Hexagonal ScNb3Zr2 from first principles

ScNb3Zr2 was built from ScHf3Zr2 (P-62m; itself a constructed crystal) by replacing Hf by Nb.

Method
We optimised the atoms and lattice with plane-wave r2SCAN in our DFT code, keeping the symmetry. For comparison we relaxed it with PBEsol (our DFT code).

Computing times, on virtual CPUs of a shared AMD EPYC server
Method | k-points | One run
r2SCAN (our DFT code) | 8×8×7 | 59 s on 1 CPU
PBEsol (our DFT code) | 8×8×7 | 38 s on 1 CPU
r2SCAN-L (VASP) | 8×8×7 | not given
r2SCAN+SOC (our DFT code) | 8×8×7 | 94 s on 2 CPUs
HSE06 (our DFT code) | 7×7×6 | 62 s on 4 CPUs
sX-LDA (VASP) | 6×6×6 | not given
One run is the wall time to compute the 6-atom cell from scratch, at fixed geometry with those k-points, plus any analysis of its bands, orbitals and charges, which differs between methods. sX-LDA (VASP) takes its exact exchange from every second k-point along each axis.

A machine-learned potential finds that this structure, once disturbed, distorts and gains at least 64 meV per atom. The plasma energy is the unscreened one, from the bands' slopes on the Fermi surface, which was sampled on a fine grid of its own, and not on the k-mesh. It is not the plasmon's energy, which is shifted by transitions between bands. Among metals that have been measured, Drude fits to optical data mostly come within 10% of such values for simple and noble metals. They are up to about 40% lower for transition metals and their compounds, and lower still for strongly correlated ones. The mean over directions is a root mean square. The product ρλ of resistivity and mean free path follows from the Fermi surface alone, which was sampled on a fine grid of its own, and not on the k-mesh. It assumes one mean free path λ for all electrons, and gives neither ρ nor λ by itself. The smaller it is, the less resistivity a thin film's or wire's surfaces add. As a guide to real films it is rough: among metals that have been measured, fits to resistivity against thickness match it for some, and are larger for most, at times tenfold. The mean over directions is a harmonic one.

Properties
Property | Method and value
Formation energy (eV/atom) | r2SCAN gives 0.228, PBEsol gives 0.225
Volume per atom (Å³) | r2SCAN gives 20.66, PBEsol gives 19.86
Drude plasma energy (mean over directions), in eV | r2SCAN gives 3.74, PBEsol gives 4.04
Resistivity times mean free path, ρλ (mean over directions), in 10⁻¹⁶ Ω m² | r2SCAN gives 11.2, PBEsol gives 10.4

It has no band gap in r2SCAN, and the states at the Fermi level are mainly Nb d and Zr d. It has none in HSE06 or sX-LDA either.

Stability
At 0 K, PBEsol finds it unstable, with imaginary vibration at the zone centre (down to 54i cm⁻¹). In r2SCAN it is unstable against its elements.

Structure
The crystal is hexagonal (P-62m). Its primitive cell in POSCAR format:
ScNb3Zr2
1.0
5.3082 0 0
-2.6541 4.5971 0
0 0 5.081
Sc Zr Nb
1 2 3
Direct
0 0 0
0.3333 0.6667 0
0.6667 0.3333 0
0.3427 0 0.5
0.6573 0.6573 0.5
0 0.3427 0.5